Computed properties of Ba2ReH7 (Cm)

The starting structure is a guess, made by putting other elements into another crystal's structure, and relaxing or resizing it with learned potentials.

How was it computed?
Our DFT code relaxed the cell in r2SCAN, with our DFT code's soft PAW datasets, plane waves to 500 eV, Gaussian smearing of 0.02 eV. That geometry also served for the hybrid HSE06 (VASP). A copy was also relaxed with PBEsol (our DFT code).

Computing times, on virtual CPUs of a shared Intel Xeon server
Method | k-points | One run
r2SCAN (our DFT code) | 5×5×6 | 2 min on 1 CPU
PBEsol (our DFT code) | 5×5×6 | 63 s on 1 CPU
GLLB-SC (GPAW) | 5×5×6 | not given
HISS+SOC (our DFT code) | 3×3×4 | 3.9 min on 2 CPUs
HSE06 (VASP) | 3×3×4 | not given
One run is the wall time to compute the 10-atom cell from scratch, at fixed geometry with those k-points, plus any analysis of its bands, orbitals and charges, which differs between methods.

The relaxed crystal lies within 0.1 Å of the higher symmetry Fmm2. In a test of crystals so near a higher symmetry, about one in twenty had stopped over 1 meV per atom short of its minimum. Spin-orbit coupling is left out of the properties listed below, though the crystal holds Re.

Where are the atoms?
data_Ba2ReH7
_symmetry_space_group_name_H-M 'Cm'
_symmetry_Int_Tables_number 8
_cell_length_a 8.097
_cell_length_b 8.696
_cell_length_c 5.758
_cell_angle_alpha 90
_cell_angle_beta 134.58
_cell_angle_gamma 90
loop_
_atom_site_label
_atom_site_fract_x
_atom_site_fract_y
_atom_site_fract_z
H1 0.7875 0 0.7089
H2 0.2441 0 0.0846
H3 0.562 0 0.2709
H4 0.6675 0 0.9184
H5 0.2858 0 0.505
H6 0.0023 0.2942 0.4992
Ba1 0.4994 0.2505 0.9997
Re1 0.503 0 0.499

What is known of its stability?
At 0 K, r2SCAN finds no imaginary vibration at the zone centre.

What does the calculation predict?
Band gap (eV): r2SCAN gives 1.72, HSE06 gives 2.45, PBEsol gives 1.32
Formation energy (eV/atom): r2SCAN gives −0.506, PBEsol gives −0.464
Volume per atom (Å³): r2SCAN gives 14.44, PBEsol gives 13.91
Mean static permittivity: r2SCAN gives 11.1, PBEsol gives 12.0

In r2SCAN the gap is indirect; the valence edge is mainly Re d; the conduction edge is mainly Ba d. GLLB-SC in the program GPAW disagrees on the band gap, giving 3.11 eV. The machine-learned potential PET-OMat-S has no result, as it relaxes the crystal to another structure.